Relaxed crystal structures

BaMg2Al2N4 (Cm), relaxed in r2SCAN:
{"group": "Cm", "cell": {"a": 11.581, "b": 3.386, "c": 8.254, "beta": 134.47}, "sites": [["Ba", "2a", 0, 0, 0], ["Mg", "2a", 0.184, 0, 0.8217], ["Mg", "2a", 0.3786, 0, 0.5515], ["Al", "2a", 0.646, 0, 0.4569], ["Al", "2a", 0.8156, 0, 0.1889], ["N", "2a", 0.2258, 0, 0.6179], ["N", "2a", 0.4152, 0, 0.2163], ["N", "2a", 0.6162, 0, 0.8715], ["N", "2a", 0.7601, 0, 0.3571]]}

RbBa3(N3)Te3 (P2/m), relaxed in r2SCAN:
{"group": "P2/m", "cell": {"a": 5.007, "b": 4.966, "c": 14.413, "beta": 97.14}, "sites": [["Rb", "1e", 0.5, 0.5, 0], ["Ba", "2m", 0.9124, 0, 0.2554], ["Ba", "1h", 0.5, 0.5, 0.5], ["Te", "2n", 0.409, 0.5, 0.2505], ["Te", "1c", 0, 0, 0.5], ["N", "1a", 0, 0, 0], ["N", "2m", 0.8495, 0, 0.0564]]}

KBa3(N3)Te3 (P2/m), relaxed in r2SCAN:
{"group": "P2/m", "cell": {"a": 5.023, "b": 4.927, "c": 14.175, "beta": 98.1}, "sites": [["K", "1e", 0.5, 0.5, 0], ["Ba", "2m", 0.8996, 0, 0.251], ["Ba", "1h", 0.5, 0.5, 0.5], ["Te", "2n", 0.3966, 0.5, 0.2448], ["Te", "1c", 0, 0, 0.5], ["N", "1a", 0, 0, 0], ["N", "2m", 0.8308, 0, 0.0494]]}

RbBa3(N3)Te3 (P21/m), relaxed in r2SCAN:
{"group": "P2_1/m", "cell": {"a": 4.987, "b": 5.007, "c": 27.717, "beta": 90.89}, "sites": [["Rb", "2e", 0.0675, 0.75, 0.0553], ["N", "2e", 0.7061, 0.25, 0.0774], ["N", "2e", 0.5234, 0.25, 0.0498], ["N", "2e", 1.3434, 0.25, 0.0222], ["Ba", "2e", 0.7224, 0.25, 0.1818], ["Te", "2e", 0.225, 0.75, 0.1815], ["Te", "2e", 0.7335, 0.25, 0.3089], ["Ba", "2e", 0.2336, 0.75, 0.3088], ["Ba", "2e", 0.7445, 0.25, 0.4363], ["Te", "2e", 0.2445, 0.75, 0.4363]]}

RbN3 (R-3m), relaxed in r2SCAN:
{"group": "R-3m", "cell": {"a": 4.448, "c": 16.563}, "sites": [["Rb", "3a", 0, 0, 0], ["N", "3b", 0, 0, 0.5], ["N", "6c", 0, 0, 0.429]]}

CsBa3(N3)Te3 (P2/m), relaxed in r2SCAN:
{"group": "P2/m", "cell": {"a": 4.989, "b": 4.994, "c": 14.746, "beta": 95.01}, "sites": [["Cs", "1e", 0.5, 0.5, 0], ["Ba", "2m", 0.9391, 0, 0.2616], ["Ba", "1h", 0.5, 0.5, 0.5], ["Te", "2n", 0.4364, 0.5, 0.2579], ["Te", "1c", 0, 0, 0.5], ["N", "1a", 0, 0, 0], ["N", "2m", 0.8878, 0, 0.0669]]}

RbBa3(N3)Te3 (P21/c), relaxed in r2SCAN:
{"group": "P2_1/c", "cell": {"a": 14.452, "b": 7.015, "c": 7.083, "beta": 95.54}, "sites": [["Rb", "2c", 0, 0, 0.5], ["N", "2a", 0, 0, 0], ["N", "4e", 0.0594, 0.0512, 0.9097], ["Ba", "4e", 0.2568, 0.0058, 0.9521], ["Te", "4e", 0.2523, -0.0068, 0.4503], ["Te", "2b", 0.5, 0, 0], ["Ba", "2d", 0.5, 0, 0.5]]}

RbBa3(N3)Te3 (P2/m), relaxed in r2SCAN:
{"group": "P2/m", "cell": {"a": 5.003, "b": 5.02, "c": 41.055, "beta": 93.02}, "sites": [["Rb", "1e", 0.5, 0.5, 0], ["Rb", "2m", 0.6332, 0, 0.0701], ["N", "1a", 0, 0, 0], ["N", "2m", 0.2075, 0, 0.0148], ["N", "2n", 0.1112, 0.5, 0.0692], ["N", "2n", 0.9177, 0.5, 0.0519], ["N", "2n", 0.3086, 0.5, 0.0863], ["Ba", "2n", 0.3512, 0.5, 0.1564], ["Te", "2m", 0.8533, 0, 0.1553], ["Te", "2n", 0.3882, 0.5, 0.242], ["Ba", "2m", 0.8881, 0, 0.2417], ["Ba", "2n", 0.4254, 0.5, 0.3279], ["Te", "2m", 0.9254, 0, 0.3278], ["Te", "2n", 0.4627, 0.5, 0.414], ["Ba", "2m", 0.9627, 0, 0.4139], ["Ba", "1h", 0.5, 0.5, 0.5], ["Te", "1c", 0, 0, 0.5]]}
